Relaxed structures from a DFT study of Al on S's site in free-standing monolayer 1T-SnS2

They can include metastable forms and reference structures, such as a clean host or a free molecule. Learned potentials proposed many of the starting structures, and made any amorphous part.

A slab (AlS71Sn36, net moment 1 μB), relaxed in r2SCAN+rVV10:
108
Lattice="21.931 0 0 -10.9655 18.9928 0 0 0 19" pbc="T T F"
S 2.084 0.909 7.596
S 3.797 4.27 7.83
S 10.994 16.736 7.825
S 5.63 1.037 7.861
S 19.969 1.084 7.912
S -0.088 4.325 7.913
S -7.221 16.764 7.859
S 9.215 1.05 8.001
S 7.374 4.235 7.967
S 1.78 7.379 8.043
S 5.476 7.397 8.007
S 9.139 7.396 8.039
S 3.64 10.548 8.048
S 10.957 10.544 8.038
S 7.3 10.556 8.032
S -5.439 13.651 8.002
S -1.8 13.681 8.046
S 5.477 13.729 8.045
S 9.124 13.716 8.003
S 12.813 13.653 7.964
S -3.578 16.838 7.96
S 0.043 16.876 8.044
S 7.292 16.927 8.036
S 12.823 1.073 8.108
S 10.985 4.236 8.069
S 12.788 7.388 8.117
S -3.655 10.515 8.111
S -0.023 10.526 8.085
S 14.618 10.526 8.069
S 1.837 13.71 8.057
S 3.664 16.914 8.081
S 16.428 1.153 8.218
S 14.614 4.253 8.207
S -1.922 7.353 8.223
S 16.417 7.376 8.209
S 18.321 4.195 8.613
Sn 2.041 3.087 9.096
Sn -10.791 18.848 9.093
Sn -7.208 18.934 9.217
Sn 5.553 3.136 9.365
Sn -9.078 15.781 9.361
Sn -5.432 15.792 9.405
Sn 9.136 15.848 9.446
Sn -3.599 18.967 9.406
Sn 18.324 0.047 9.543
Sn 9.143 3.159 9.483
Sn -0.016 6.265 9.549
Sn 3.637 6.323 9.452
Sn 7.295 6.332 9.472
Sn 10.93 6.347 9.548
Sn 1.82 9.474 9.522
Sn 5.472 9.495 9.497
Sn 9.117 9.508 9.506
Sn 12.761 9.519 9.548
Sn -3.638 12.648 9.52
Sn 0.016 12.648 9.529
Sn -7.302 12.66 9.482
Sn 3.66 12.658 9.517
Sn 7.306 12.672 9.494
Sn 10.956 12.674 9.468
Sn -1.795 15.808 9.482
Sn 1.847 15.82 9.526
Sn 5.498 15.845 9.517
Sn 0.02 18.985 9.518
Sn 14.621 -0.001 9.603
Sn -0.677 2.502 9.61
Sn 12.737 3.175 9.592
Sn -1.827 9.496 9.609
Sn 16.412 9.54 9.594
Sn 14.555 6.369 9.67
Sn 16.29 3.186 9.786
Sn 18.178 6.456 9.789
Al 19.254 3.654 10.649
S 3.707 2.027 10.728
S -9.041 17.933 10.725
S -5.469 17.929 10.813
S 7.304 2.089 10.892
S 1.848 5.157 10.859
S 5.463 5.222 10.88
S -7.296 14.788 10.89
S -3.645 14.778 10.941
S 11.001 14.817 10.875
S -1.827 17.925 10.94
S 9.249 17.979 10.854
S 10.905 2.1 11.005
S 9.089 5.27 10.965
S 0.024 8.409 11.019
S 3.661 8.405 10.957
S 7.291 8.433 10.957
S 10.92 8.467 11
S -1.817 11.626 11.023
S 1.839 11.593 10.989
S 5.488 11.605 10.971
S 9.136 11.629 10.955
S -5.506 11.664 11.006
S 12.772 11.652 10.963
S 0.01 14.767 10.981
S 3.674 14.77 10.986
S 7.345 14.786 10.952
S 1.817 17.919 11.019
S 5.523 17.933 11.013
S 14.462 2.102 11.137
S 12.702 5.294 11.07
S 14.558 8.51 11.071
S -3.728 8.581 11.141
S 16.316 5.35 11.235
S 17.964 2.017 11.401
S -1.905 5.589 11.404

A slab (AlS71Sn36, charge +1), relaxed in r2SCAN+rVV10:
108
Lattice="21.931 0 0 -10.9655 18.9928 0 0 0 19" pbc="T T F"
S 1.949 0.989 7.577
S 3.812 4.317 7.725
S 5.585 1.055 7.754
S 10.962 16.729 7.751
S -7.258 16.795 7.754
S 9.207 1.055 7.901
S 7.379 4.249 7.867
S 12.801 13.65 7.87
S -5.447 13.656 7.899
S -3.591 16.845 7.855
S 12.843 1.066 8.038
S 10.995 4.236 7.977
S 5.47 7.416 7.954
S 9.141 7.405 7.959
S 12.798 7.384 8.028
S -3.636 10.497 8.034
S -0.014 10.506 8.05
S 3.636 10.54 8.021
S 10.952 10.544 7.96
S 14.622 10.519 7.975
S 7.294 10.564 7.987
S -1.793 13.676 7.967
S 1.844 13.706 8.012
S 5.481 13.738 8.023
S 9.109 13.722 7.96
S 0.051 16.872 7.968
S 20.101 1.148 8.137
S -0.074 4.136 8.14
S 14.641 4.239 8.142
S 1.753 7.338 8.057
S 16.443 7.357 8.14
S 3.683 16.916 8.053
S 7.308 16.965 8.062
S 16.483 1.14 8.216
S -1.877 7.3 8.213
S 18.367 4.167 8.613
Sn 2.071 3.157 8.984
Sn -10.835 18.813 9.032
Sn -7.228 18.944 9.121
Sn 5.563 3.153 9.253
Sn -9.089 15.77 9.26
Sn -5.44 15.799 9.293
Sn -3.608 18.97 9.294
Sn 9.146 3.163 9.382
Sn 3.661 6.346 9.416
Sn 7.309 6.341 9.392
Sn 9.122 9.508 9.441
Sn -7.304 12.658 9.38
Sn -3.639 12.651 9.43
Sn 10.957 12.663 9.395
Sn -1.8 15.81 9.393
Sn 9.129 15.823 9.426
Sn 0.015 18.984 9.432
Sn 12.737 3.173 9.511
Sn 10.937 6.347 9.46
Sn 1.822 9.48 9.506
Sn 5.48 9.503 9.461
Sn 12.766 9.515 9.459
Sn 16.414 9.539 9.507
Sn 0.013 12.651 9.477
Sn 3.657 12.66 9.488
Sn 7.305 12.666 9.463
Sn 1.841 15.82 9.479
Sn 5.492 15.839 9.51
Sn 18.312 0.039 9.633
Sn -0.014 6.273 9.637
Sn 14.558 6.367 9.588
Sn -1.825 9.496 9.563
Sn 3.651 18.99 9.567
Sn 16.287 3.184 9.754
Sn 18.178 6.455 9.75
Sn -0.564 2.416 10.062
S 3.643 2.061 10.609
S -9.08 17.963 10.625
Al 19.234 3.664 10.669
S -5.489 17.944 10.704
S 7.28 2.083 10.782
S 1.887 5.082 10.837
S 5.473 5.208 10.802
S -7.297 14.809 10.782
S -3.661 14.792 10.84
S 11.02 14.815 10.81
S -1.849 17.932 10.841
S 10.888 2.099 10.912
S 9.092 5.262 10.875
S 3.664 8.401 10.935
S 7.3 8.424 10.9
S 10.931 8.462 10.919
S 5.489 11.603 10.941
S 9.148 11.625 10.902
S -5.509 11.676 10.909
S 12.785 11.654 10.875
S -0.008 14.775 10.917
S 7.347 14.784 10.939
S 9.321 17.982 10.855
S 12.704 5.292 10.986
S 0.025 8.436 11.026
S 14.564 8.511 10.984
S -1.828 11.635 10.958
S 1.832 11.601 10.957
S 3.659 14.769 10.959
S 1.798 17.922 10.961
S 5.495 17.919 11.029
S 14.442 2.099 11.082
S -3.731 8.596 11.077
S 16.312 5.354 11.181
S 17.922 2.033 11.423
S -1.931 5.616 11.42

A slab (AlS71Sn36, charge +1), relaxed in r2SCAN+rVV10:
108
Lattice="21.931 0 0 -10.9655 18.9928 0 0 0 19" pbc="T T F"
S 19.604 0.929 7.616
S 2.132 1.004 7.724
S 0.152 4.086 7.807
S 3.988 4.369 7.76
S 5.663 1.049 7.974
S -7.249 16.804 7.992
S 10.992 16.908 8.033
S 7.444 4.252 8.075
S 1.785 7.337 8.066
S 5.537 7.446 8.068
S 3.641 10.531 8.128
S 7.318 10.578 8.136
S -5.456 13.666 8.109
S -1.818 13.676 8.149
S 5.448 13.7 8.148
S 9.131 13.739 8.108
S 12.795 13.693 8.079
S -3.598 16.847 8.092
S 7.225 16.836 8.097
S 9.208 1.06 8.155
S 10.992 4.241 8.219
S -1.9 7.275 8.246
S 9.17 7.415 8.156
S 12.789 7.395 8.239
S -3.658 10.491 8.186
S -0.03 10.502 8.15
S 14.608 10.538 8.17
S 10.964 10.563 8.153
S 1.814 13.693 8.161
S 0.01 16.874 8.181
S 3.609 16.892 8.197
S 12.764 1.07 8.255
S 16.273 1.141 8.28
S 14.579 4.25 8.326
S 16.403 7.377 8.287
S 18.246 4.206 8.605
Sn 2.225 3.19 8.893
Sn -1.037 2.326 9.072
Sn -7.184 18.972 9.328
Sn 5.622 3.161 9.437
Sn 18.209 0.001 9.484
Sn 3.699 6.358 9.45
Sn -9.098 15.804 9.49
Sn -5.443 15.802 9.528
Sn 9.102 15.854 9.544
Sn -10.789 18.877 9.523
Sn -3.591 18.972 9.546
Sn 9.163 3.171 9.64
Sn -0.008 6.256 9.579
Sn 7.332 6.358 9.572
Sn 1.821 9.466 9.576
Sn 5.489 9.513 9.587
Sn 9.13 9.528 9.622
Sn -3.646 12.638 9.613
Sn 0 12.632 9.623
Sn 3.64 12.642 9.618
Sn -7.31 12.669 9.584
Sn 7.297 12.681 9.6
Sn 10.952 12.692 9.584
Sn -1.813 15.798 9.609
Sn 1.814 15.801 9.648
Sn 5.448 15.813 9.621
Sn 12.723 3.173 9.749
Sn 10.943 6.36 9.688
Sn -1.824 9.47 9.657
Sn 12.764 9.53 9.662
Sn 16.409 9.53 9.678
Sn -0.004 18.978 9.677
Sn 3.592 18.972 9.73
Sn 14.552 6.365 9.782
Sn 18.164 6.423 9.83
Sn 16.252 3.161 9.874
Al 19.287 3.587 10.579
S 3.619 2.14 10.729
S 1.842 5.002 10.747
S 5.451 5.242 10.935
S -8.985 17.964 10.932
S -5.482 17.96 10.941
S 9.12 18.005 10.936
S 7.279 2.108 11.028
S 3.64 8.365 11.01
S -7.302 14.803 11.002
S 10.978 14.851 10.992
S 9.087 5.293 11.102
S 0.037 8.355 11.058
S 7.288 8.445 11.063
S 10.928 8.489 11.126
S -5.497 11.649 11.096
S -1.82 11.582 11.1
S 1.822 11.552 11.073
S 5.471 11.59 11.074
S 9.13 11.649 11.069
S 12.778 11.672 11.074
S -0.013 14.735 11.099
S 3.644 14.742 11.102
S -3.662 14.766 11.055
S 7.319 14.782 11.058
S -1.851 17.914 11.088
S 5.505 17.927 11.082
S 10.889 2.102 11.171
S 12.713 5.307 11.212
S -3.682 8.528 11.193
S 14.578 8.512 11.176
S 1.788 17.893 11.164
S 14.454 2.093 11.274
S 16.349 5.331 11.314
S 17.99 1.993 11.384
S -1.816 5.472 11.371

A slab (AlS71Sn36, charge +1), relaxed in r2SCAN+rVV10:
108
Lattice="21.931 0 0 -10.9655 18.9928 0 0 0 19" pbc="T T F"
S 19.444 1.004 7.246
S 10.977 16.343 7.663
Sn 10.325 18.647 7.8
S 16.171 1.109 8.085
S 7.228 16.777 8.05
S 1.275 0.991 8.157
S 9.091 13.513 8.201
S 12.673 1.055 8.349
S 18.371 4.204 8.346
S 14.583 4.262 8.341
S 5.437 13.643 8.34
S 3.557 16.849 8.277
S 12.784 7.387 8.441
S 16.471 7.379 8.445
S 10.974 10.503 8.399
S 1.788 13.678 8.438
S 12.84 13.704 8.353
S -0.069 16.873 8.44
S 9.059 1.061 8.507
S 10.919 4.229 8.455
S 0.216 4.393 8.502
S -1.803 7.409 8.501
S 9.113 7.364 8.504
S 0.001 10.533 8.524
S 3.65 10.521 8.516
S 7.278 10.479 8.452
S 14.634 10.548 8.461
S -3.659 10.558 8.499
S -5.493 13.747 8.497
S -1.857 13.713 8.495
S 7.254 4.207 8.616
S 5.463 7.339 8.599
S 1.888 7.405 8.612
S -3.699 16.916 8.553
S -7.283 17.067 8.575
S 5.384 1.06 8.712
S 3.615 4.144 8.792
Sn 18.12 0.074 9.258
Sn 9.085 15.708 9.384
Sn 16.435 3.165 9.705
Sn 5.423 15.801 9.688
Sn -9.121 15.868 9.722
Sn 3.595 18.988 9.722
Sn -1.684 3.091 9.756
Sn 12.785 3.16 9.843
Sn 7.284 12.632 9.822
Sn 10.971 12.641 9.764
Sn 1.8 15.813 9.846
Sn 10.951 -0.001 9.9
Sn -3.621 6.276 9.895
Sn 10.977 6.333 9.936
Sn 14.632 6.322 9.879
Sn 9.144 9.495 9.922
Sn 12.801 9.486 9.904
Sn 16.457 9.469 9.941
Sn 3.635 12.652 9.905
Sn 14.621 12.653 9.922
Sn 9.151 3.173 9.99
Sn -0.004 6.349 10.006
Sn -1.837 9.486 9.982
Sn 1.828 9.503 10.028
Sn 5.482 9.496 10
Sn -3.658 12.645 9.97
Sn -0.015 12.648 9.953
Sn -5.475 15.805 10.002
Sn -1.835 15.813 9.963
Sn 7.347 0.008 10.056
Sn 7.325 6.343 10.05
Sn 3.668 6.362 10.139
Sn 5.511 3.196 10.211
S 9.517 18.326 10.239
Al 0.387 0.945 10.269
Sn 1.8 3.308 10.349
Sn 3.838 0.004 10.377
S 18.176 1.899 10.996
S 10.874 14.986 11.042
S 5.606 17.948 10.998
S 7.393 14.89 11.099
S 14.635 2.079 11.212
S -9.315 18.231 11.248
S 16.46 5.194 11.291
S 12.821 5.254 11.349
S 9.165 11.696 11.3
S 12.743 11.666 11.333
S 3.688 14.807 11.285
S 1.877 17.93 11.292
S 11.01 2.098 11.377
S -1.824 5.138 11.359
S -3.669 8.389 11.408
S 14.614 8.429 11.379
S 10.982 8.469 11.388
S -5.514 11.611 11.413
S -1.838 11.604 11.44
S 1.833 11.641 11.435
S 5.515 11.681 11.383
S -3.661 14.744 11.448
S -7.429 14.84 11.354
S 0.019 14.776 11.391
S -1.776 17.919 11.443
S 7.406 2.099 11.539
S 9.188 5.288 11.459
S -0.027 8.445 11.478
S 3.685 8.513 11.534
S 7.352 8.501 11.459
S 5.533 5.344 11.604
S -5.372 17.828 11.624
S 1.822 5.414 11.668
S 3.841 2.09 11.754

A slab (AlS71Sn36, charge +2, net moment 1 μB), relaxed in HSE06:
108
Lattice="21.9573 0 0 -10.9787 19.0156 0 0 0 19" pbc="T T F"
S 1.845 0.996 7.723
S 10.983 16.628 7.653
S 20.158 1.019 7.832
S -0.004 4.463 7.801
S -7.29 16.852 7.834
S 5.53 1.066 7.857
S 9.186 1.064 7.944
S 7.351 4.241 7.939
S 3.719 4.267 7.88
S 12.752 7.424 7.927
S 12.838 13.638 7.895
S 9.126 13.666 7.902
S -3.629 16.893 7.914
S 7.316 16.92 7.924
S 12.855 1.078 8.027
S 11.018 4.235 7.998
S 5.495 7.411 7.962
S 9.144 7.391 7.967
S 1.844 7.458 7.976
S 10.977 10.538 7.953
S 14.662 10.51 8.012
S -0.012 10.576 8.024
S 3.664 10.586 7.987
S 7.311 10.551 7.962
S -5.471 13.695 7.954
S -1.822 13.724 7.983
S 1.838 13.743 7.982
S 5.492 13.738 7.963
S 0.023 16.913 7.969
S 3.67 16.931 7.987
S 16.504 1.134 8.12
S -3.661 10.541 8.064
S 14.744 4.233 8.158
S 16.525 7.307 8.189
S -1.898 7.409 8.164
S 18.481 4.134 8.682
Sn 11.043 18.706 8.87
Sn -7.293 18.998 9.24
Sn 1.949 3.223 9.265
Sn -9.098 15.768 9.271
Sn -5.468 15.841 9.348
Sn 9.135 15.771 9.305
Sn -1.144 2.922 9.397
Sn 5.52 3.16 9.353
Sn 9.137 3.159 9.409
Sn 7.309 6.341 9.418
Sn 10.926 6.341 9.441
Sn 0.076 6.394 9.433
Sn 3.685 6.378 9.412
Sn 14.475 6.435 9.356
Sn 5.493 9.52 9.433
Sn 9.131 9.506 9.42
Sn 12.779 9.539 9.446
Sn -7.308 12.674 9.414
Sn 0.013 12.705 9.448
Sn 3.667 12.689 9.436
Sn 7.312 12.657 9.408
Sn 10.973 12.654 9.376
Sn 1.829 15.842 9.431
Sn 5.49 15.832 9.41
Sn -1.821 15.852 9.406
Sn -3.653 19.007 9.352
Sn -0.005 19.008 9.429
Sn 7.367 18.976 9.422
Sn 12.757 3.155 9.503
Sn 1.853 9.55 9.458
Sn -5.502 9.565 9.54
Sn -1.801 9.581 9.54
Sn -3.651 12.7 9.453
Sn 3.646 18.971 9.498
Sn 16.332 3.071 9.727
Sn -3.628 6.535 9.769
S -9.227 17.991 10.604
S 9.328 18 10.664
S 3.676 2.049 10.751
S 7.3 2.094 10.826
S 5.483 5.256 10.84
S -7.334 14.821 10.81
S 7.361 14.808 10.835
S 10.999 14.813 10.753
S -5.526 17.961 10.765
S 10.929 2.106 10.904
S 1.856 5.298 10.851
S 9.138 5.268 10.88
S 12.832 5.313 10.905
S 7.323 8.446 10.877
S 10.973 8.449 10.878
S 14.607 8.414 10.92
S 0.035 8.469 10.932
S 3.682 8.462 10.891
S 1.843 11.649 10.905
S 5.505 11.636 10.883
S 9.16 11.627 10.855
S 12.801 11.637 10.871
S -5.519 11.684 10.93
S -1.821 11.684 10.942
S -3.673 14.822 10.859
S -0.001 14.812 10.886
S 3.676 14.804 10.881
S 1.814 17.941 10.909
S 5.542 17.934 10.887
S -1.852 17.965 10.85
S 14.497 2.056 11.037
Al 18.725 3.979 11.071
S -3.702 8.627 11.087
S 18.077 1.873 11.315
S 16.743 5.109 11.336
S -1.76 5.609 11.347

A slab (AlS71Sn36, charge +2, net moment 1 μB), relaxed in HSE06:
108
Lattice="21.9573 0 0 -10.9787 19.0156 0 0 0 19" pbc="T T F"
S 3.855 4.349 7.323
S 1.849 1.084 7.417
S 1.921 7.473 7.449
S 5.52 1.055 7.523
S 5.558 7.447 7.527
S 7.27 16.761 7.532
S -7.314 16.875 7.542
S 9.185 1.052 7.628
S 19.923 1.087 7.624
S -0.046 4.218 7.587
S 7.401 4.236 7.552
S 9.178 7.404 7.585
S 12.763 7.428 7.566
S 3.666 10.583 7.599
S 7.336 10.577 7.587
S 10.991 10.572 7.604
S -5.47 13.702 7.623
S 5.464 13.709 7.623
S 9.152 13.713 7.602
S 12.815 13.716 7.605
S -3.643 16.884 7.601
S 10.954 16.869 7.571
S 12.84 1.067 7.736
S 11.045 4.218 7.667
S -3.646 10.502 7.708
S -0.027 10.536 7.657
S 14.67 10.523 7.661
S -1.832 13.708 7.654
S 1.819 13.725 7.654
S 0.007 16.903 7.663
S 3.645 16.915 7.689
S -1.909 7.276 7.831
S 16.46 1.149 7.872
S 14.775 4.207 7.895
S 16.554 7.27 7.886
S 18.381 4.162 8.272
Sn 2.056 3.282 8.551
Sn 0.206 6.401 8.828
Sn 3.649 -0.001 8.937
Sn 5.558 3.164 8.94
Sn 3.752 6.389 8.93
Sn 7.31 18.777 8.912
Sn 7.348 6.35 9.012
Sn 14.47 6.435 9.01
Sn 1.861 9.546 9.049
Sn 5.517 9.527 9.033
Sn 9.153 9.52 9.049
Sn -9.132 15.844 9.031
Sn -5.489 15.851 9.04
Sn -3.657 19.004 9.033
Sn 10.939 18.952 8.965
Sn 9.16 3.16 9.07
Sn 10.943 6.344 9.08
Sn 12.788 9.551 9.082
Sn -7.311 12.688 9.072
Sn -3.659 12.677 9.112
Sn -0.004 12.68 9.106
Sn 3.657 12.667 9.09
Sn 7.318 12.661 9.063
Sn 10.984 12.68 9.065
Sn -1.837 15.84 9.093
Sn 1.81 15.829 9.118
Sn 5.453 15.783 9.095
Sn 9.149 15.785 9.062
Sn -0.012 19.003 9.129
Sn 12.785 3.159 9.205
Sn -5.492 9.525 9.178
Sn -1.807 9.516 9.179
Sn 3.627 18.975 9.215
Sn -1.571 2.917 9.473
Sn 16.428 3.098 9.505
Sn -3.622 6.373 9.503
S 3.553 2.199 10.282
S 1.859 5.204 10.285
S 5.481 5.267 10.403
S -9.094 17.968 10.446
S -5.522 18 10.449
S 7.279 2.123 10.476
S 9.13 5.285 10.514
S 0.075 8.349 10.484
S 3.675 8.413 10.453
S 7.324 8.441 10.483
S 10.974 8.457 10.511
S 1.834 11.596 10.544
S 5.494 11.593 10.52
S 9.156 11.613 10.512
S 12.812 11.633 10.532
S -7.318 14.807 10.499
S -3.678 14.803 10.533
S 7.316 14.755 10.518
S 10.992 14.798 10.506
S 5.54 17.926 10.546
S 9.053 17.902 10.499
S -1.862 17.961 10.539
S 10.925 2.114 10.591
S 12.805 5.34 10.572
S 14.597 8.425 10.564
S -5.504 11.648 10.574
S -1.813 11.625 10.586
S -0.015 14.779 10.562
S 3.648 14.763 10.565
S 1.795 17.925 10.613
S -3.667 8.56 10.715
S 14.515 2.073 10.75
S 16.468 5.27 11.095
S 18.063 2.103 11.267
S -1.944 5.495 11.269
Al 18.317 4.217 11.677

A slab (AlS71Sn36, charge +1), relaxed in HSE06:
108
Lattice="21.9573 0 0 -10.9787 19.0156 0 0 0 19" pbc="T T F"
S 1.939 0.994 7.582
S 3.826 4.331 7.721
S 5.59 1.058 7.757
S 10.97 16.742 7.756
S -7.27 16.814 7.758
S 9.217 1.058 7.914
S 7.392 4.256 7.879
S -5.456 13.672 7.91
S 12.815 13.663 7.883
S -3.596 16.865 7.864
S 11.01 4.242 8
S 5.479 7.427 7.969
S 9.155 7.413 7.98
S 14.639 10.528 7.996
S 3.639 10.553 8.038
S 7.304 10.576 8.004
S 10.967 10.554 7.981
S -1.797 13.691 7.98
S 1.845 13.723 8.029
S 9.119 13.736 7.977
S 5.487 13.755 8.042
S 0.05 16.893 7.983
S 12.857 1.069 8.06
S 1.755 7.348 8.072
S 12.815 7.391 8.057
S -3.643 10.507 8.053
S -0.016 10.517 8.068
S 3.687 16.938 8.074
S 7.314 16.982 8.08
S 16.501 1.141 8.242
S 20.127 1.144 8.159
S -0.07 4.127 8.165
S 14.657 4.245 8.174
S -1.879 7.304 8.237
S 16.461 7.365 8.17
S 18.379 4.176 8.634
Sn 2.083 3.171 8.953
Sn -10.856 18.828 9.017
Sn -7.241 18.968 9.102
Sn 5.572 3.158 9.241
Sn -9.101 15.787 9.252
Sn -5.448 15.818 9.284
Sn -3.615 18.992 9.286
Sn 9.156 3.167 9.384
Sn 7.318 6.35 9.393
Sn 3.666 6.36 9.413
Sn 9.133 9.519 9.446
Sn -7.313 12.672 9.38
Sn -3.645 12.665 9.427
Sn 10.969 12.677 9.398
Sn -1.803 15.829 9.389
Sn 9.135 15.838 9.427
Sn 0.013 19.007 9.432
Sn 12.75 3.177 9.522
Sn 10.95 6.355 9.47
Sn 1.823 9.492 9.507
Sn 5.486 9.516 9.462
Sn 12.781 9.526 9.468
Sn 16.433 9.55 9.515
Sn 0.011 12.666 9.477
Sn 3.66 12.675 9.489
Sn 7.312 12.68 9.465
Sn 1.841 15.839 9.48
Sn 5.496 15.858 9.514
Sn 14.633 -0.001 9.575
Sn 18.332 0.036 9.639
Sn -0.012 6.279 9.641
Sn 14.575 6.374 9.608
Sn -1.829 9.505 9.568
Sn 16.307 3.189 9.77
Sn 18.199 6.46 9.765
Sn -0.56 2.407 10.08
S 3.636 2.071 10.571
S -9.098 17.988 10.593
Al 19.265 3.664 10.678
S -5.503 17.97 10.676
S 7.283 2.084 10.76
S 1.894 5.09 10.812
S 5.478 5.213 10.78
S -7.307 14.83 10.76
S -3.669 14.812 10.819
S 11.033 14.833 10.791
S -1.857 17.954 10.822
S 9.329 17.996 10.838
S 10.896 2.1 10.901
S 9.1 5.267 10.864
S 3.668 8.414 10.919
S 7.307 8.434 10.887
S 10.942 8.474 10.912
S 1.831 11.615 10.942
S 5.493 11.616 10.927
S 9.158 11.639 10.889
S -5.517 11.693 10.895
S -1.833 11.651 10.942
S 12.8 11.67 10.863
S -0.012 14.793 10.901
S 3.66 14.786 10.945
S 7.353 14.798 10.927
S 1.796 17.943 10.949
S 12.716 5.298 10.984
S 0.025 8.444 11.013
S 14.581 8.523 10.981
S 5.501 17.941 11.019
S 14.457 2.1 11.078
S -3.735 8.607 11.069
S 16.334 5.359 11.183
S 17.939 2.034 11.418
S -1.933 5.626 11.414

A slab (AlS71Sn36, charge +1), relaxed in HSE06:
108
Lattice="21.9573 0 0 -10.9787 19.0156 0 0 0 19" pbc="T T F"
S 19.569 0.912 7.608
S 2.172 0.997 7.739
S 0.178 4.053 7.812
S 4.023 4.39 7.801
S 5.692 1.054 8.04
S 1.793 7.357 8.124
S 5.554 7.459 8.143
S -7.251 16.812 8.06
S 11.006 16.908 8.087
S 9.224 1.063 8.249
S 7.466 4.26 8.159
S 9.187 7.424 8.25
S -0.028 10.519 8.226
S 3.65 10.548 8.204
S 7.332 10.589 8.221
S 10.98 10.572 8.245
S -5.46 13.679 8.194
S -1.819 13.694 8.236
S 1.815 13.711 8.247
S 5.454 13.713 8.23
S 9.142 13.744 8.187
S 12.813 13.702 8.161
S 7.225 16.837 8.158
S -3.599 16.866 8.179
S 16.268 1.142 8.345
S 11.007 4.247 8.319
S -1.892 7.279 8.311
S 12.805 7.403 8.337
S -3.663 10.504 8.267
S 14.626 10.549 8.261
S 0.009 16.896 8.275
S 3.606 16.91 8.282
S 12.771 1.073 8.351
S 14.586 4.256 8.416
S 16.421 7.389 8.37
S 18.239 4.223 8.641
Sn 2.25 3.185 8.868
Sn -1.048 2.297 9.017
Sn -7.188 18.999 9.354
Sn 18.22 -0.001 9.503
Sn 5.635 3.168 9.489
Sn 3.704 6.366 9.493
Sn -9.107 15.82 9.543
Sn 0.002 6.282 9.629
Sn 7.343 6.367 9.643
Sn 1.828 9.481 9.629
Sn -5.449 15.822 9.592
Sn 9.107 15.864 9.594
Sn -10.818 18.882 9.553
Sn -3.594 18.997 9.616
Sn 9.176 3.176 9.722
Sn -1.825 9.481 9.713
Sn 5.497 9.524 9.651
Sn 9.144 9.539 9.698
Sn 12.782 9.54 9.742
Sn 16.432 9.538 9.749
Sn 0 12.648 9.692
Sn -7.317 12.682 9.656
Sn -3.649 12.653 9.682
Sn 3.645 12.657 9.685
Sn 7.306 12.692 9.669
Sn 10.967 12.706 9.655
Sn -1.815 15.817 9.684
Sn 1.815 15.819 9.722
Sn 5.452 15.83 9.683
Sn 12.739 3.177 9.835
Sn 10.959 6.368 9.773
Sn -0.006 19.002 9.759
Sn 3.593 18.995 9.799
Sn 16.273 3.164 9.933
Sn 14.573 6.371 9.861
Sn 18.191 6.42 9.885
Al 19.341 3.565 10.562
S 3.61 2.157 10.731
S 1.844 5.004 10.739
S -9.005 17.999 10.949
S 9.125 18.03 10.947
S 5.451 5.248 10.973
S 3.642 8.372 11.047
S 10.99 14.875 11.032
S -5.503 17.991 10.978
S 7.282 2.114 11.081
S 0.04 8.367 11.097
S 7.295 8.456 11.118
S -1.821 11.592 11.15
S 1.825 11.563 11.122
S 5.477 11.602 11.125
S 9.142 11.665 11.125
S 12.795 11.688 11.133
S -7.313 14.825 11.051
S -3.67 14.784 11.11
S 7.328 14.801 11.104
S -1.858 17.936 11.15
S 5.522 17.953 11.116
S 10.903 2.106 11.241
S 9.095 5.302 11.167
S -3.674 8.526 11.235
S 10.942 8.502 11.192
S 14.603 8.521 11.237
S -5.499 11.659 11.152
S -0.013 14.751 11.158
S 3.651 14.759 11.156
S 1.794 17.914 11.226
S 14.481 2.095 11.332
S 12.732 5.315 11.28
S 18.028 1.993 11.392
S 16.38 5.332 11.361
S -1.808 5.451 11.382
